Relaxed crystal structures

La4Cu2O (I4/mmm), relaxed in r2SCAN:
{"group": "I4/mmm", "cell": {"a": 4.993, "c": 14.35}, "sites": [["La", "4c", 0, 0.5, 0], ["La", "4e", 0, 0, 0.1901], ["Cu", "4e", 0, 0, 0.3815], ["O", "2a", 0, 0, 0]]}

La4Au2O (I4/mmm), relaxed in r2SCAN:
{"group": "I4/mmm", "cell": {"a": 4.981, "c": 15.29}, "sites": [["La", "4c", 0, 0.5, 0], ["La", "4e", 0, 0, 0.1837], ["Au", "4e", 0, 0, 0.3713], ["O", "2a", 0, 0, 0]]}

Sc4Ag2O (I4/mmm), relaxed in r2SCAN:
{"group": "I4/mmm", "cell": {"a": 4.337, "c": 14.023}, "sites": [["Sc", "4c", 0, 0.5, 0], ["Sc", "4e", 0, 0, 0.1759], ["Ag", "4e", 0, 0, 0.3668], ["O", "2a", 0, 0, 0]]}

Sc4Ag2O (I4/mmm), no spin, relaxed in r2SCAN:
{"group": "I4/mmm", "cell": {"a": 4.338, "c": 14.003}, "sites": [["Sc", "4c", 0, 0.5, 0], ["Sc", "4e", 0, 0, 0.1763], ["Ag", "4e", 0, 0, 0.3674], ["O", "2a", 0, 0, 0]]}

La4Ag2O (I4/mmm), relaxed in r2SCAN:
{"group": "I4/mmm", "cell": {"a": 5.024, "c": 15.288}, "sites": [["La", "4c", 0, 0.5, 0], ["La", "4e", 0, 0, 0.181], ["Ag", "4e", 0, 0, 0.3717], ["O", "2a", 0, 0, 0]]}

Y4Au2O (I4/mmm), relaxed in r2SCAN:
{"group": "I4/mmm", "cell": {"a": 4.655, "c": 14.715}, "sites": [["Y", "4c", 0, 0.5, 0], ["Y", "4e", 0, 0, 0.1827], ["Au", "4e", 0, 0, 0.3721], ["O", "2a", 0, 0, 0]]}
